Relaxed structures: P63/mmc Lu(0001) on Fm-3m Cu(100)

3 cells of Lu(0001) on 5 of Cu(100), with [11-20] along [001]; the film is strained by +2.0% and −1.9% in the plane and −0.1% along its normal. The learned potential PET-MAD placed the film on the substrate, for up to three pairs of terminations. DFT then relaxed up to 6 Å on each side of the interface, with the rest of the substrate held and the rest of the film rigid, and the same atoms of each slab alone.

The interface (Cu35Lu15), relaxed in r2SCAN+rVV10:
50
Lattice="2.5239 2.5239 0 -7.5718 5.0479 0 0 0 38.4" pbc="T T F"
Cu -2.524 2.523 7.405
Cu 0 2.523 7.405
Cu -5.048 5.047 7.405
Cu -2.524 5.047 7.405
Cu -5.048 7.571 7.405
Cu -1.263 1.261 9.123
Cu 1.261 1.261 9.123
Cu -3.787 3.784 9.123
Cu -1.263 3.784 9.123
Cu -3.787 6.308 9.123
Cu 0.001 0.001 10.901
Cu -2.523 2.525 10.901
Cu 0.001 2.525 10.901
Cu -5.047 5.049 10.901
Cu -2.523 5.049 10.901
Cu -1.262 1.262 12.654
Cu 1.262 1.262 12.654
Cu -3.786 3.786 12.654
Cu -1.262 3.786 12.654
Cu -3.786 6.31 12.654
Cu -0.029 0.029 14.423
Cu -2.51 2.51 14.444
Cu -0.017 2.542 14.441
Cu -5.046 5.046 14.414
Cu -2.494 5.018 14.426
Cu -3.786 6.309 16.073
Cu 1.211 1.314 16.181
Cu -3.731 3.732 16.195
Cu -1.279 1.282 16.272
Cu -1.247 3.772 16.284
Cu -5.051 5.048 17.71
Cu -2.631 5.152 17.994
Cu -4.95 7.474 17.977
Cu -2.546 2.549 18.133
Cu 0.028 2.504 18.096
Lu -0.906 0.921 20.25
Lu -1.639 4.184 20.285
Lu -5.057 5.084 20.269
Lu 1.06 1.476 23.03
Lu -2.308 2.319 23.047
Lu -3.148 5.686 23.012
Lu -0.878 0.884 25.734
Lu -1.719 4.249 25.734
Lu -5.084 5.09 25.734
Lu 1.041 1.489 28.447
Lu -2.324 2.331 28.447
Lu -3.166 5.696 28.447
Lu -0.885 0.877 31.079
Lu -1.726 4.242 31.079
Lu -5.092 5.084 31.079

The strained slab of P63/mmc Lu(0001) alone (Lu15), relaxed in r2SCAN+rVV10:
15
Lattice="2.5239 2.5239 0 -7.5718 5.0479 0 0 0 24" pbc="T T F"
Lu -0.847 0.87 6.585
Lu -1.688 4.236 6.585
Lu -5.053 5.077 6.585
Lu 1.054 1.483 9.268
Lu -2.311 2.325 9.268
Lu -3.152 5.69 9.268
Lu -0.857 0.878 12
Lu -1.698 4.243 12
Lu -5.064 5.085 12
Lu 1.061 1.484 14.712
Lu -2.304 2.325 14.712
Lu -3.145 5.69 14.712
Lu -0.864 0.871 17.344
Lu -1.706 4.237 17.344
Lu -5.071 5.078 17.344
